Monoclinic Cr2AlInSe6 from first principles

This crystal was modelled from CrAlSe3 (Cmc21; itself a constructed crystal) by replacing 50% of the Al by In in an ordered pattern.

Structure relaxed by r2SCAN+rVV10 in the program VASP. Also run on that structure: the hybrid HSE06 (VASP). Relaxed separately: rev-vdW-DF2 (VASP).

Computing times, on virtual CPUs of a shared AMD EPYC server
Method | k-points | One run
r2SCAN+rVV10 (VASP) | 6×4×6 | not given
rev-vdW-DF2 (VASP) | 6×4×6 | not given
MS-B86bl (VASP) | 6×4×6 | not given
HSE06 (VASP) | 4×2×4 | not given
HSE12s (VASP) | 4×2×4 | not given
PBEsol+DMFT (w2dynamics) | 10×6×10 | 25 min on 16 CPUs
One run is the wall time to compute the 10-atom cell from scratch, at fixed geometry with those k-points, plus any analysis of its bands, orbitals and charges, which differs between methods. DMFT's k-points and times are for primitive cells, which can have fewer atoms, and one run covers its bands and all the iterations of its loop.

Bulk Cr2AlInSe6 was computed with parallel spins. At its relaxed geometry under rev-vdW-DF2, one antiparallel start ends within 15 meV per magnetic atom, so the true order is left open.

Monoclinic, Cm (No. 8), with a = 19.179 Å, b = 3.845 Å, c = 6.286 Å, β = 91.3°
In 2a (0.8808, 0, 0.522)
Al 2a (0.1212, 0, 0.993)
Cr 2a (0.6698, 0, 0.561), 2a (0.3274, 0, 0.080)
Se 2a (0.8941, 0, 0.919), 2a (0.1075, 0, 0.367), 2a (0.7666, 0, 0.284), 2a (0.2271, 0, 0.789), 2a (0.5673, 0, 0.826), 2a (0.4382, 0, 0.323)

Its r2SCAN+rVV10 energy of mixing from CrAlSe3 and CrInSe3 in the Cmc21 structure is +10 meV/atom.

Band gap (eV): r2SCAN+rVV10 gives 0.55, HSE06 gives 1.00, rev-vdW-DF2 gives 0.40
Formation energy (eV/atom): r2SCAN+rVV10 gives −0.802, rev-vdW-DF2 gives −0.545
Spin moment per atom (μB): r2SCAN+rVV10 gives 0.60, HSE06 gives 0.60, rev-vdW-DF2 gives 0.60
Volume per atom (Å³): r2SCAN+rVV10 gives 23.17, rev-vdW-DF2 gives 22.99

In r2SCAN+rVV10 the valence edge is mainly Se p; the conduction edge is mainly Cr d. Dynamical mean-field theory (PBEsol+DMFT in w2dynamics; U = 4.5 eV and J = 0.7 eV on Cr d; a static U of 3 eV on Se p) describes the paramagnet at 600 K. Such results depend on U and J, and a gap is typically 0.6 eV off. The paramagnet is an insulator, whose states are 28% Cr d just below the gap and 54% just above. It has a gap of about 0.8 eV and unscreened d moments of up to 3.3 μB.